Relaxed crystal structures

Rb2VO(P2O7) (Pnma), relaxed in r2SCAN+U:
{"group": "Pnma", "cell": {"a": 12.462, "b": 7.206, "c": 9.547}, "sites": [["Rb", "4c", 0.1001, 0.25, 0.1323], ["Rb", "4c", 0.3958, 0.25, 0.9174], ["V", "4c", 0.2887, 0.25, 0.475], ["P", "8d", 0.1528, 0.0453, 0.7239], ["O", "4c", 0.1581, 0.25, 0.7947], ["O", "4c", 0.4089, 0.25, 0.5321], ["O", "8d", 0.0395, 0.516, 0.7086], ["O", "8d", 0.2241, 0.5662, 0.8231], ["O", "8d", 0.2112, 0.0604, 0.5821]]}

VMoO5 (P4/nmm), relaxed in HSE06:
{"group": "P4/nmm", "origin": 2, "cell": {"a": 6.637, "c": 4.656}, "sites": [["V", "2c", 0.25, 0.25, 0.3271], ["Mo", "2a", 0.75, 0.25, 0], ["O", "2c", 0.25, 0.25, 0.6643], ["O", "8i", 0.25, 0.5352, 0.2174]]}

VMoO5 (P4/n), relaxed in r2SCAN+U:
{"group": "P4/n", "origin": 2, "cell": {"a": 6.795, "c": 3.981}, "sites": [["V", "2c", 0.25, 0.25, 0.6665], ["Mo", "2b", 0.25, 0.75, 0.5], ["O", "2c", 0.25, 0.25, 0.261], ["O", "8g", 0.7169, 0.464, 0.2537]]}

CaV3O7 (Pnma), relaxed in r2SCAN+U:
{"group": "Pnma", "cell": {"a": 10.5, "b": 10.348, "c": 5.275}, "sites": [["Ca", "4c", 0.4181, 0.25, 0.1941], ["V", "4c", 0.2103, 0.25, 0.7034], ["V", "8d", 0.1863, 0.0213, 0.2123], ["O", "4c", 0.0561, 0.25, 0.6878], ["O", "8d", 0.0397, 0.0677, 0.2307], ["O", "8d", 0.2737, 0.1201, 0.9463], ["O", "8d", 0.2798, 0.1198, 0.4707]]}

V2O4·H2O (Fmm2), relaxed in r2SCAN+U:
{"group": "Fmm2", "cell": {"a": 5.273, "b": 15.407, "c": 5.3}, "sites": [["V", "8c", 0, 0.2014, 0], ["O", "4a", 0, 0, 0.4912], ["O", "8b", 0.25, 0.25, 0.2499], ["O", "8c", 0, 0.1, 0.0017], ["H", "8d", 0.1445, 0, 0.3796]]}

K2V4O9 (P-1), relaxed in r2SCAN+U:
{"group": "P-1", "cell": {"a": 5.721, "b": 5.743, "c": 14.967, "alpha": 99.53, "beta": 90.82, "gamma": 90.11}, "sites": [["K", "2i", 0.2091, 0.2612, 0.4611], ["K", "2i", 0.2699, 0.7727, 0.964], ["V", "2i", 0.1198, 0.6777, 0.3039], ["V", "2i", 0.2679, 0.2072, 0.1996], ["V", "2i", 0.299, 0.5984, 0.7014], ["V", "2i", 0.4546, 0.2075, 0.7994], ["O", "2i", 0.0316, 0.3444, 0.2833], ["O", "2i", 0.1575, 0.7737, 0.4118], ["O", "2i", 0.1916, 0.1921, 0.0934], ["O", "2i", 0.2058, 0.2857, 0.7224], ["O", "2i", 0.232, 0.901, 0.2313], ["O", "2i", 0.3516, 0.6203, 0.5967], ["O", "2i", 0.3997, 0.869, 0.7876], ["O", "2i", 0.4061, 0.5196, 0.2496], ["O", "2i", 0.412, 0.3067, 0.906]]}

Cs2V4O9 (I-42d), relaxed in r2SCAN+U:
{"group": "I-42d", "cell": {"a": 5.733, "c": 30.736}, "sites": [["Cs", "8d", 0.2515, 0.25, 0.125], ["V", "16e", 0.2896, 0.8565, 0.0239], ["O", "16e", 0.2358, 0.783, 0.0741], ["O", "16e", 0.3789, 0.1843, 0.0165], ["O", "4a", 0, 0, 0]]}
